Relaxed point defects in Sc4ZrN5 (Immm)

Each is one defect in a periodic cell, named by the atoms that it adds and removes. Nearby atoms may have rearranged, and its site needn't be the most stable one. Unless it was free, the lattice is the bulk crystal's, which may come from another functional.

O in place of one N atom (N29OSc24Zr6), relaxed in r2SCAN:
60
Lattice="-3.193 -9.0161 0 -9.5789 0 0 4.7894 -2.254 -7.9848" pbc="T T T"
Zr -4.787 -6.767 -7.984
Zr -1.599 -6.768 -7.984
Zr 1.596 -2.253 -7.983
Sc -6.387 -9.017 -6.353
Sc -3.188 -9.013 -6.356
Sc -0.003 -9.013 -6.354
N -6.385 -6.76 -6.39
N -3.195 -6.762 -6.391
N 0 -6.762 -6.39
Sc -6.389 -4.512 -6.353
Sc -3.192 -4.506 -6.357
Sc 0.002 -4.51 -6.353
N -3.193 -2.254 -6.376
N -0.006 -2.256 -6.38
N 3.199 -2.254 -6.381
N -7.974 -9.028 -4.783
N -4.798 -9.027 -4.781
N -1.597 -9.015 -4.791
Sc -7.986 -6.759 -4.776
Sc -4.789 -6.764 -4.782
Sc -1.593 -6.767 -4.777
N -4.782 -4.497 -4.783
N -1.605 -4.496 -4.784
N 1.597 -4.509 -4.792
Sc -4.819 -2.255 -4.805
Sc -1.566 -2.253 -4.807
Sc 1.597 -2.253 -4.776
Sc -9.578 -9.016 -3.209
Sc -6.386 -8.971 -3.209
Sc -3.194 -9.015 -3.209
N -9.579 -6.762 -3.194
N -6.386 -6.775 -3.195
N -3.193 -6.749 -3.195
Sc -3.193 -4.553 -3.215
Sc -6.385 -4.508 -3.211
Sc 0 -4.508 -3.212
N -6.371 -2.255 -3.192
O -3.193 -2.254 -3.19
N -0.014 -2.254 -3.191
N -11.176 -9.015 -1.596
N -7.975 -9.026 -1.603
N -4.796 -9.027 -1.604
Sc -7.986 -6.761 -1.629
Sc -4.79 -6.762 -1.623
Sc -1.593 -6.765 -1.63
N -7.982 -4.509 -1.594
N -4.782 -4.498 -1.603
N -1.604 -4.498 -1.601
Sc -7.983 -2.254 -1.632
Sc -4.823 -2.255 -1.599
Sc -1.564 -2.252 -1.6
Zr -9.581 -9.011 -0.001
Zr -3.19 -9.009 -0.001
N -9.579 -6.762 -0.002
N -6.385 -6.763 0
N -3.194 -6.763 -0.001
Zr -3.193 -4.51 -0.001
N -9.585 -2.254 -0.008
N -6.379 -2.252 -0.008
N -3.193 -2.254 -0.015

One interstitial He atom (HeN30Sc24Zr6), relaxed in r2SCAN with the lattice free:
61
Lattice="0 9.044 -0.0013 -4.8001 -6.7819 -8.0004 -19.2003 -13.5637 -16.0008" pbc="T T T"
Sc -22.405 -18.079 -22.391
N -22.409 -15.833 -22.438
Sc -22.421 -13.57 -22.386
N -22.418 -11.296 -22.434
Sc -20.803 -15.834 -20.807
N -20.811 -13.571 -20.81
Sc -20.808 -11.292 -20.792
N -20.805 -9.034 -20.826
N -19.21 -15.829 -19.221
Sc -19.21 -13.566 -19.24
N -19.21 -11.299 -19.224
Sc -19.21 -9.037 -19.241
Sc -17.612 -11.294 -17.668
Sc -17.619 -6.789 -17.654
N -17.611 -13.569 -17.616
N -17.615 -9.036 -17.608
Zr -19.21 -13.563 -16.031
Zr -16.007 -13.573 -16.016
N -19.21 -11.303 -16.027
N -16.001 -11.299 -16.022
Zr -19.21 -9.047 -16.027
Zr -16.016 -9.033 -16.015
N -19.21 -6.782 -16.033
N -16.012 -6.788 -16.012
Sc -14.41 -11.303 -14.379
N -14.41 -9.038 -14.428
Sc -14.41 -6.786 -14.376
N -14.41 -4.525 -14.427
Sc -12.818 -9.052 -12.806
N -12.809 -6.79 -12.81
Sc -12.813 -4.51 -12.792
N -12.816 -2.252 -12.825
N -11.218 -9.037 -11.221
Sc -11.273 -6.829 -11.247
He -9.61 -5.692 -11.191
N -11.277 -4.461 -11.225
Sc -11.223 -2.262 -11.242
Sc -9.61 0 -9.651
Sc -9.61 -4.477 -9.602
N -9.61 -2.263 -9.597
N -9.61 -6.852 -9.516
Zr -8.014 -6.792 -8.015
N -8.019 -4.517 -8.022
Zr -8.005 -2.252 -8.015
N -8.009 -0.006 -8.011
Sc -6.416 -4.516 -6.39
N -6.412 -2.269 -6.438
Sc -6.4 -0.007 -6.385
N -6.402 2.268 -6.434
N -4.81 -0.059 -4.897
Sc -4.81 2.308 -4.853
Sc -4.81 -2.26 -4.812
N -4.81 4.517 -4.832
N -3.202 -2.256 -3.221
Sc -3.148 -0.047 -3.247
N -3.144 2.321 -3.225
Sc -3.197 4.52 -3.242
Sc -1.609 2.269 -1.667
Sc -1.602 6.775 -1.653
N -1.61 -0.005 -1.615
N -1.605 4.528 -1.608

One interstitial Li atom (LiN35Sc28Zr7), relaxed in r2SCAN with the lattice free:
71
Lattice="-3.2007 -9.0386 0.0003 -4.8028 2.26 8.0085 -4.8029 2.2606 -8.0087" pbc="T T T"
Sc -6.406 -4.517 -6.376
N -6.408 -2.26 -6.421
Sc -6.4 -0.005 -6.382
Li -9.606 -5.675 -4.808
N -8.029 -4.55 -4.824
Sc -8.005 -2.27 -4.805
Sc -4.808 -2.269 -4.804
N -4.781 -0.022 -4.821
Sc -4.626 2.133 -4.8
N -6.378 -6.804 -3.218
Sc -6.406 -4.518 -3.241
N -9.605 -2.253 -3.199
N -6.406 -2.262 -3.222
N -3.201 -2.268 -3.215
Sc -6.401 -0.003 -3.231
Sc -3.173 -0.038 -3.216
N -6.403 2.264 -3.24
Sc -9.603 -4.4 -3.067
Sc -4.796 -6.779 -1.676
Sc -4.801 -2.263 -1.662
Sc -7.994 2.248 -1.654
Sc -4.804 2.253 -1.655
N -11.206 -4.515 -1.59
N -8.002 -4.514 -1.604
N -4.804 -4.518 -1.629
Sc -7.99 -2.238 -1.629
N -8.003 0.002 -1.616
N -4.797 -0.003 -1.614
N -1.591 -0.01 -1.606
N -6.403 -6.777 -0.038
N -3.199 -6.778 -0.027
Zr -9.6 -4.515 0.017
Zr -6.414 -4.498 -0.038
Zr -3.192 -4.494 -0.035
N -9.607 -2.261 0.003
N -6.405 -2.26 -0.019
N -3.198 -2.255 -0.012
Zr -9.601 -0.004 -0.007
Zr -6.397 -0.01 -0.021
Zr -3.196 -0.018 -0.013
N -9.599 2.261 -0.011
N -6.394 2.255 -0.017
Sc -4.799 -6.669 1.452
N -11.184 -4.544 1.593
N -7.991 -4.533 1.589
N -4.8 -4.512 1.572
Sc -8.008 -2.262 1.63
Sc -4.826 -2.29 1.606
N -8.004 -0.009 1.585
N -4.815 -0.017 1.583
N -1.601 0.008 1.604
Sc -7.975 2.225 1.611
Sc -4.789 2.243 1.628
N -6.372 -6.808 3.185
Sc -9.564 -4.536 3.205
Sc -6.4 -4.532 3.203
N -9.609 -2.269 3.188
N -6.414 -2.278 3.188
N -3.218 -2.285 3.188
Sc -3.373 -0.137 3.208
Sc -6.432 -0.022 3.203
N -6.383 2.242 3.187
N -7.995 -4.534 4.793
Sc -8.008 -2.264 4.771
Sc -4.826 -2.293 4.797
N -4.817 -0.019 4.795
Sc -4.789 2.245 4.774
Sc -6.42 -4.503 6.385
N -6.401 -2.261 6.397
Sc -6.398 -0.012 6.363
Zr -4.801 2.247 7.999

One interstitial H atom (HN35Sc28Zr7), relaxed in r2SCAN with the lattice free:
71
Lattice="-3.1991 -9.0239 0.0125 -4.8007 2.2457 7.9854 -4.8005 2.2677 -7.9915" pbc="T T T"
Sc -6.39 -4.481 -6.362
N -6.405 -2.236 -6.388
Sc -6.404 0.027 -6.336
Sc -7.892 -6.714 -4.83
N -7.998 -4.498 -4.792
Sc -4.798 -2.25 -4.78
Sc -8.009 -2.248 -4.786
N -4.81 0.027 -4.782
H -6.405 1.697 -4.01
N -6.398 -6.756 -3.191
Sc -9.607 -4.46 -3.216
Sc -6.397 -4.497 -3.203
N -9.606 -2.251 -3.196
N -6.404 -2.254 -3.185
N -3.206 -2.246 -3.189
Sc -6.406 -0.115 -3.161
Sc -3.207 0.013 -3.213
N -6.406 2.291 -3.166
Sc -7.968 -6.762 -1.602
Sc -4.798 -6.755 -1.627
N -11.203 -4.51 -1.6
N -8.008 -4.516 -1.6
N -4.802 -4.505 -1.587
Sc -8.015 -2.262 -1.613
Sc -4.792 -2.264 -1.617
N -8.006 0.004 -1.597
N -4.808 0.001 -1.594
N -1.605 0.007 -1.595
Sc -8.044 2.256 -1.614
Zr -3.208 -9.011 0.005
N -6.406 -6.766 0.002
N -3.202 -6.763 0.006
Zr -9.607 -4.505 -0.004
Zr -6.404 -4.502 0.007
Zr -3.202 -4.507 0.007
N -6.405 -2.252 0.007
N -9.606 -2.25 -0.002
N -3.204 -2.247 0.007
Zr -9.608 0.003 0.001
Zr -6.407 -0.002 0.004
Zr -3.2 0.003 -0.006
N -9.605 2.266 -0.006
N -6.409 2.259 -0.018
Sc -4.806 -6.764 1.636
Sc -8.019 -6.748 1.634
N -11.194 -4.503 1.596
N -8.003 -4.509 1.596
N -4.801 -4.507 1.602
Sc -8.003 -2.254 1.637
Sc -4.812 -2.262 1.634
N -8.012 0.009 1.596
N -4.817 0.011 1.593
N -1.604 0.01 1.606
Sc -8.002 2.258 1.628
N -6.412 -6.768 3.197
Sc -9.585 -4.504 3.214
Sc -6.406 -4.506 3.212
N -6.406 -2.254 3.196
N -9.6 -2.249 3.195
N -3.2 -2.239 3.212
Sc -6.427 0.003 3.212
Sc -3.319 0.037 3.15
N -6.41 2.261 3.185
Sc -8.013 -6.762 4.787
N -8.003 -4.511 4.799
Sc -8.002 -2.257 4.779
Sc -4.804 -2.26 4.778
N -4.813 0.005 4.79
Sc -6.409 -4.511 6.359
N -6.405 -2.257 6.398
Sc -6.411 -0.006 6.354

One interstitial Ni atom (N35NiSc28Zr7), relaxed in r2SCAN with the lattice free:
71
Lattice="-3.2086 -9.0103 0 -4.8147 2.2532 8.0981 -4.8147 2.2533 -8.0981" pbc="T T T"
Sc -6.395 -4.49 -6.464
N -6.408 -2.244 -6.506
Sc -6.421 0.003 -6.464
Sc -8.012 -6.749 -4.978
N -7.999 -4.489 -4.885
Sc -8.013 -2.237 -4.86
Sc -4.802 -2.25 -4.86
N -4.816 0.002 -4.885
N -6.365 -6.741 -3.328
Sc -9.615 -4.463 -3.272
Sc -6.395 -4.46 -3.293
N -6.408 -2.244 -3.261
Sc -6.42 -0.027 -3.293
Sc -3.201 -0.024 -3.272
N -6.45 2.253 -3.328
N -3.204 -2.254 -3.241
N -9.612 -2.233 -3.241
Sc -8.012 -6.749 -2.109
Sc -4.767 -6.736 -1.672
N -7.999 -4.483 -1.693
Sc -8.009 -2.253 -1.658
Sc -4.807 -2.234 -1.658
N -4.817 -0.004 -1.694
Sc -8.049 2.249 -1.672
N -11.217 -4.495 -1.609
N -4.798 -4.488 -1.619
N -8.017 0.001 -1.619
N -1.599 0.008 -1.609
Ni -8.012 -6.747 -0.007
N -6.179 -6.74 -0.007
N -3.177 -6.746 -0.007
Zr -12.827 -4.495 -0.007
Zr -9.621 -4.532 -0.007
Zr -6.411 -4.526 -0.007
Zr -3.195 -4.488 -0.007
N -9.605 -2.253 -0.007
N -6.408 -2.244 -0.007
N -3.21 -2.234 -0.007
Zr -9.62 0 -0.007
Zr -6.404 0.039 -0.007
Zr -3.194 0.044 -0.007
N -9.639 2.258 -0.007
N -6.637 2.253 -0.007
N -11.217 -4.495 1.594
N -4.798 -4.488 1.604
Sc -8.009 -2.253 1.643
Sc -4.807 -2.234 1.643
N -8.017 0.001 1.604
N -1.599 0.008 1.594
Sc -4.767 -6.736 1.657
N -7.999 -4.484 1.678
N -4.817 -0.004 1.679
Sc -8.049 2.249 1.657
Sc -8.012 -6.749 2.094
N -3.204 -2.254 3.226
N -9.612 -2.233 3.226
N -6.408 -2.244 3.246
N -6.365 -6.741 3.313
Sc -9.615 -4.463 3.257
Sc -6.395 -4.46 3.278
Sc -6.42 -0.027 3.278
Sc -3.2 -0.024 3.257
N -6.45 2.253 3.313
Sc -8.013 -2.237 4.845
Sc -4.802 -2.25 4.845
N -7.999 -4.489 4.87
N -4.816 0.002 4.871
Sc -8.012 -6.749 4.963
Sc -6.395 -4.491 6.449
Sc -6.421 0.003 6.449
N -6.408 -2.244 6.491

One interstitial C atom (CN35Sc28Zr7), relaxed in r2SCAN with the lattice free:
71
Lattice="-3.2186 -9.0029 0.0331 -4.9087 2.2499 8.102 -4.7548 2.2542 -8.0109" pbc="T T T"
Sc -6.425 -4.477 -6.357
N -6.406 -2.231 -6.39
Sc -6.418 0.004 -6.321
N -8.008 -4.484 -4.825
Sc -4.773 -2.219 -4.772
N -4.804 0.006 -4.774
Sc -8.004 -2.249 -4.726
Sc -4.803 2.261 -4.744
Sc -6.208 -4.494 -3.354
N -6.362 -6.797 -3.191
N -6.361 -2.2 -3.215
N -3.193 -2.247 -3.175
Sc -6.425 -0.006 -3.155
Sc -3.206 0.012 -3.187
Sc -9.639 -4.497 -3.13
N -9.634 -2.27 -3.106
N -6.427 2.27 -3.128
N -7.562 -4.499 -2.018
Sc -4.824 -6.751 -1.594
N -4.746 -4.494 -1.567
Sc -4.816 -2.251 -1.612
N -1.638 -0.002 -1.553
Sc -8.064 -6.726 -1.547
Sc -8.057 -2.279 -1.549
N -8.073 -0.003 -1.508
N -4.845 0.007 -1.537
Sc -8.067 2.263 -1.536
N -11.401 -4.51 -1.427
C -8.476 -4.503 -1.134
N -3.258 -6.748 0.038
Zr -3.255 -4.493 0.033
N -3.251 -2.246 0.042
Zr -0.074 0 0.028
N -6.48 -6.739 0.066
Zr -6.504 -4.508 0.057
N -6.469 -2.268 0.055
Zr -9.678 -0.018 0.103
Zr -6.472 0.014 0.076
Zr -3.276 0 0.052
N -9.705 2.25 0.115
N -9.753 -2.197 0.172
N -6.54 2.191 0.162
Zr -9.816 -4.51 0.283
N -4.876 -4.501 1.647
N -1.662 -0.002 1.636
Sc -4.874 -6.741 1.713
Sc -8.086 -2.259 1.742
Sc -4.874 -2.261 1.71
N -8.085 -0.008 1.7
N -4.858 -0.003 1.672
Sc -4.885 2.243 1.732
N -11.407 -4.506 1.811
N -8.092 -4.517 1.794
Sc -8.117 2.234 1.762
N -6.486 -6.76 3.319
Sc -6.487 -4.514 3.318
N -6.472 -2.255 3.3
N -3.273 -2.254 3.266
N -9.619 -2.247 3.258
Sc -6.479 -0.006 3.316
Sc -3.275 -0.001 3.291
N -6.483 2.232 3.311
Sc -9.684 -4.538 3.38
N -8.102 -4.51 4.946
Sc -8.05 -2.256 4.9
Sc -4.872 -2.257 4.88
N -4.894 -0.01 4.911
Sc -4.888 2.237 4.895
Sc -6.527 -4.52 6.505
N -6.524 -2.257 6.536
Sc -6.522 -0.002 6.486

One interstitial P atom (N35PSc28Zr7), relaxed in r2SCAN with the lattice free:
71
Lattice="-3.1842 -9.1102 0 -4.8237 2.2943 8.068 -4.8237 2.2943 -8.068" pbc="T T T"
N -6.479 -2.291 -6.404
Sc -6.454 -4.557 -6.332
Sc -6.569 0.006 -6.239
Sc -8.032 -6.8 -4.769
N -8.064 -4.52 -4.777
Sc -8.07 -2.286 -4.762
Sc -4.855 -2.299 -4.774
N -4.867 -0.006 -4.745
N -6.439 -6.821 -3.161
Sc -9.672 -4.521 -3.21
Sc -6.456 -4.547 -3.193
N -6.461 -2.291 -3.177
N -3.27 -2.286 -3.214
N -9.658 -2.244 -3.209
Sc -6.444 -0.021 -3.183
Sc -3.257 0.013 -3.172
N -6.447 2.278 -3.211
N -11.246 -4.372 -1.771
Sc -8.008 2.243 -1.771
Sc -4.861 -6.805 -1.622
N -4.855 -4.554 -1.55
Sc -8.059 -2.31 -1.608
Sc -4.872 -2.292 -1.597
N -8.053 -0.049 -1.57
N -4.843 -0.031 -1.562
N -1.673 0.045 -1.578
Sc -4.846 2.269 -1.593
N -8.068 -4.565 -1.539
Zr -3.287 -8.937 0.044
N -6.409 -6.829 0.044
N -3.242 -6.777 0.044
Zr -9.796 -4.645 0.044
Zr -6.484 -4.568 0.044
Zr -3.222 -4.544 0.044
N -9.678 -2.347 0.044
N -6.461 -2.313 0.044
N -3.268 -2.277 0.044
Zr -9.659 -0.195 0.044
Zr -6.437 0.008 0.044
Zr -3.246 -0.023 0.044
N -6.216 2.127 0.044
P -9.731 2.258 0.044
N -8.359 3.18 0.044
N -8.068 -4.565 1.627
N -4.855 -4.554 1.638
N -4.843 -0.031 1.65
Sc -4.861 -6.805 1.71
Sc -8.059 -2.31 1.696
Sc -4.872 -2.292 1.685
N -8.053 -0.049 1.657
N -1.673 0.045 1.665
Sc -4.846 2.269 1.681
N -11.246 -4.372 1.859
Sc -8.008 2.243 1.859
N -6.439 -6.821 3.249
Sc -9.672 -4.521 3.297
Sc -6.456 -4.547 3.28
N -6.461 -2.291 3.265
N -3.27 -2.286 3.302
N -9.658 -2.244 3.297
Sc -6.444 -0.021 3.271
Sc -3.257 0.013 3.26
N -6.447 2.278 3.299
Sc -8.07 -2.286 4.849
N -4.867 -0.006 4.833
Sc -8.032 -6.8 4.857
N -8.064 -4.52 4.865
Sc -4.855 -2.299 4.862
Sc -6.569 0.006 6.327
Sc -6.454 -4.557 6.42
N -6.479 -2.291 6.492

One interstitial O atom (N35OSc28Zr7), relaxed in r2SCAN with the lattice free:
71
Lattice="-3.2106 -9.0657 0 -4.8162 2.2666 8.0188 -4.8162 2.2665 -8.0188" pbc="T T T"
Sc -6.418 -4.526 -6.385
N -6.417 -2.27 -6.439
Sc -6.419 -0.011 -6.349
Sc -8.041 -6.78 -4.788
N -8.009 -4.496 -4.793
Sc -8.027 -2.275 -4.785
Sc -4.803 -2.268 -4.783
N -4.82 -0.009 -4.818
N -6.429 -6.772 -3.233
Sc -9.635 -4.522 -3.218
Sc -6.423 -4.536 -3.239
N -9.631 -2.267 -3.208
N -6.424 -2.265 -3.224
N -3.207 -2.272 -3.225
Sc -6.413 -0.005 -3.229
Sc -3.187 0.024 -3.245
N -6.406 2.269 -3.185
N -1.606 0.176 -1.83
Sc -4.815 -6.8 -1.666
N -11.234 -4.522 -1.579
N -8.027 -4.538 -1.589
N -4.837 -4.544 -1.607
Sc -8.025 -2.27 -1.638
Sc -4.828 -2.289 -1.636
N -7.999 -0.032 -1.607
N -4.81 0.003 -1.58
Sc -8.003 2.242 -1.631
Sc -4.814 2.265 -1.65
N -6.416 -6.8 -0.003
N -3.2 -6.821 -0.003
Zr -6.437 -4.554 -0.003
Zr -9.631 -4.542 -0.003
Zr -3.239 -4.519 -0.003
N -3.492 -2.444 -0.003
N -9.632 -2.287 -0.003
N -6.461 -2.274 -0.003
O -1.597 -1.218 -0.003
Zr -9.602 0.012 -0.003
Zr -6.394 -0.021 -0.003
Zr -3.197 0.007 -0.003
N -9.34 2.087 -0.003
N -6.37 2.257 -0.003
N -11.234 -4.522 1.573
N -8.027 -4.538 1.582
N -4.837 -4.544 1.6
Sc -8.025 -2.27 1.631
Sc -4.828 -2.289 1.629
N -7.999 -0.032 1.6
N -4.81 0.003 1.573
Sc -8.003 2.242 1.624
Sc -4.814 2.265 1.643
Sc -4.815 -6.8 1.659
N -1.606 0.176 1.823
N -6.429 -6.772 3.226
Sc -9.635 -4.522 3.211
Sc -6.423 -4.536 3.232
N -9.631 -2.267 3.201
N -6.424 -2.265 3.217
N -3.207 -2.272 3.218
Sc -6.413 -0.005 3.222
Sc -3.187 0.024 3.238
N -6.406 2.269 3.179
Sc -8.041 -6.78 4.782
N -8.009 -4.496 4.786
Sc -8.027 -2.275 4.778
Sc -4.803 -2.268 4.776
N -4.82 -0.009 4.811
Sc -6.419 -0.011 6.342
Sc -6.418 -4.526 6.378
N -6.417 -2.27 6.432
Zr -8.025 -6.793 8.015

One interstitial B atom (BN35Sc28Zr7), relaxed in r2SCAN with the lattice free:
71
Lattice="-3.1904 -9.0543 0.0464 -4.7869 2.2229 8.0255 -4.7857 2.3047 -8.0478" pbc="T T T"
Sc -6.345 -4.445 -6.443
N -6.365 -2.21 -6.395
Sc -6.396 0.038 -6.403
Sc -7.969 -6.482 -5.187
N -7.973 -4.438 -4.839
Sc -4.779 -2.314 -4.776
Sc -7.99 -2.25 -4.818
N -4.785 0.262 -4.621
B -4.786 1.365 -3.564
N -6.661 -6.945 -3.252
N -6.101 2.108 -3.296
Sc -9.55 -4.499 -3.211
Sc -6.41 -4.505 -3.202
N -9.576 -2.281 -3.201
N -6.385 -2.298 -3.194
N -3.184 -2.296 -3.193
Sc -3.071 -0.142 -3.159
Sc -6.493 -0.143 -3.146
Sc -4.764 -6.81 -1.581
N -11.128 -4.563 -1.625
N -4.811 -4.563 -1.596
N -7.969 -4.538 -1.589
Sc -8.002 -2.295 -1.595
Sc -4.783 -2.291 -1.599
N -4.797 -0.058 -1.564
N -7.985 -0.022 -1.586
N -1.582 -0.027 -1.623
Sc -7.987 2.228 -1.609
Sc -4.793 2.275 -1.449
N -6.38 -6.804 0.042
N -3.199 -6.787 -0.012
Zr -9.572 -4.528 0.023
Zr -6.385 -4.526 0.037
Zr -3.185 -4.536 0.011
N -9.566 -2.27 0.008
N -6.387 -2.287 0.025
N -3.175 -2.288 0.024
Zr -9.563 -0.003 0.018
Zr -6.38 -0.037 0.035
Zr -3.193 -0.036 0.006
N -9.548 2.249 -0.001
N -6.393 2.244 0.028
N -1.622 0 1.541
Sc -4.825 -6.758 1.617
N -11.127 -4.519 1.569
N -4.788 -4.535 1.628
N -7.988 -0.009 1.65
N -4.775 -0.035 1.632
Sc -7.946 2.26 1.632
N -7.985 -4.553 1.654
Sc -7.97 -2.289 1.664
Sc -4.789 -2.303 1.665
Sc -4.784 2.235 1.666
Sc -9.566 -4.569 3.221
N -9.589 -2.292 3.235
N -6.383 -2.306 3.233
N -3.184 -2.299 3.234
Sc -6.363 -0.061 3.23
Sc -3.185 -0.059 3.202
N -6.374 2.216 3.214
N -6.361 -6.842 3.252
Sc -6.391 -4.558 3.255
N -8.011 -4.58 4.841
Sc -7.987 -2.322 4.828
Sc -4.803 -2.317 4.828
N -4.737 -0.061 4.83
Sc -4.747 2.203 4.79
Sc -6.382 -4.57 6.407
N -6.381 -2.317 6.442
Sc -6.352 -0.085 6.413
Zr -4.774 2.217 7.941

One interstitial F atom (FN35Sc28Zr7), relaxed in r2SCAN with the lattice free:
71
Lattice="-3.2092 -9.0568 -0.0018 -4.8138 2.2658 8.0288 -4.8155 2.2632 -8.0291" pbc="T T T"
N -6.414 -2.261 -6.457
Sc -6.423 -0.051 -6.453
Sc -6.413 -4.52 -6.395
Sc -7.951 -6.746 -4.786
N -8.013 -4.549 -4.825
Sc -8.052 -2.269 -4.807
Sc -4.792 -2.27 -4.805
N -4.602 -0.168 -4.816
F -6.418 1.166 -4.841
Sc -3.196 -0.025 -3.26
N -6.417 -6.782 -3.232
Sc -9.629 -4.53 -3.213
Sc -6.409 -4.513 -3.229
N -9.649 -2.281 -3.196
N -6.417 -2.263 -3.204
N -3.189 -2.294 -3.202
Sc -6.421 -0.046 -3.197
N -6.424 2.425 -2.989
Sc -4.821 -6.784 -1.669
Sc -8.04 -6.773 -1.634
N -11.245 -4.507 -1.585
N -8.019 -4.503 -1.583
N -4.818 -4.529 -1.611
Sc -8.031 -2.275 -1.646
Sc -4.804 -2.274 -1.644
N -8.007 -0.011 -1.6
N -4.833 -0.012 -1.61
N -1.599 0 -1.622
Sc -8.008 2.281 -1.627
N -6.429 -6.773 -0.023
N -3.197 -6.771 -0.024
Zr -9.623 -4.515 0.01
Zr -6.418 -4.529 -0.008
Zr -3.217 -4.545 -0.015
N -9.63 -2.265 -0.001
N -6.422 -2.266 -0.01
N -3.197 -2.273 -0.009
Zr -9.628 -0.013 -0.014
Zr -6.426 -0.005 0.004
Zr -3.202 0.014 -0.026
N -9.649 2.255 0.002
N -6.414 2.262 0.027
N -1.612 0.162 1.351
Sc -4.818 -6.787 1.611
N -4.832 -4.551 1.571
N -11.236 -4.52 1.594
N -8.032 -4.529 1.593
Sc -8.022 -2.268 1.642
Sc -4.823 -2.284 1.649
N -8.002 -0.027 1.572
N -4.811 -0.002 1.59
Sc -4.825 2.269 1.628
Sc -8.012 2.246 1.651
N -6.429 -6.804 3.205
Sc -9.611 -4.528 3.225
Sc -6.43 -4.54 3.222
N -3.421 -2.433 3.208
N -9.628 -2.272 3.201
N -6.448 -2.274 3.204
Sc -6.422 -0.017 3.229
Sc -3.279 0.045 3.241
N -6.388 2.258 3.209
Sc -8.031 -6.784 4.79
N -8.028 -4.532 4.807
Sc -8.023 -2.267 4.793
Sc -4.826 -2.291 4.779
N -4.814 0.004 4.799
Sc -6.42 -4.53 6.377
N -6.417 -2.268 6.429
Sc -6.414 -0.009 6.371
Zr -8.028 -6.776 8.01
